Relaxed crystal structures

V6NiZn (Pm-3), relaxed in r2SCAN:
{"group": "Pm-3", "cell": {"a": 4.702}, "sites": [["V", "6f", 0.2449, 0, 0.5], ["Ni", "1a", 0, 0, 0], ["Zn", "1b", 0.5, 0.5, 0.5]]}

V6PtZn (Pm-3), relaxed in r2SCAN:
{"group": "Pm-3", "cell": {"a": 4.775}, "sites": [["V", "6f", 0.2492, 0, 0.5], ["Pt", "1a", 0, 0, 0], ["Zn", "1b", 0.5, 0.5, 0.5]]}

V6NiBe (Pm-3), relaxed in r2SCAN:
{"group": "Pm-3", "cell": {"a": 4.615}, "sites": [["V", "6f", 0.2494, 0, 0.5], ["Ni", "1a", 0, 0, 0], ["Be", "1b", 0.5, 0.5, 0.5]]}

V6PdBe (Pm-3), relaxed in r2SCAN:
{"group": "Pm-3", "cell": {"a": 4.711}, "sites": [["V", "6f", 0.255, 0, 0.5], ["Pd", "1a", 0, 0, 0], ["Be", "1b", 0.5, 0.5, 0.5]]}

V2NS (P63/mmc), relaxed in r2SCAN:
{"group": "P6_3/mmc", "cell": {"a": 3.192, "c": 10.613}, "sites": [["V", "4f", "1/3", "2/3", 0.0896], ["S", "2d", "1/3", "2/3", 0.75], ["N", "2a", 0, 0, 0]]}

V6PtBe (Pm-3), relaxed in r2SCAN:
{"group": "Pm-3", "cell": {"a": 4.701}, "sites": [["V", "6f", 0.2547, 0, 0.5], ["Pt", "1a", 0, 0, 0], ["Be", "1b", 0.5, 0.5, 0.5]]}
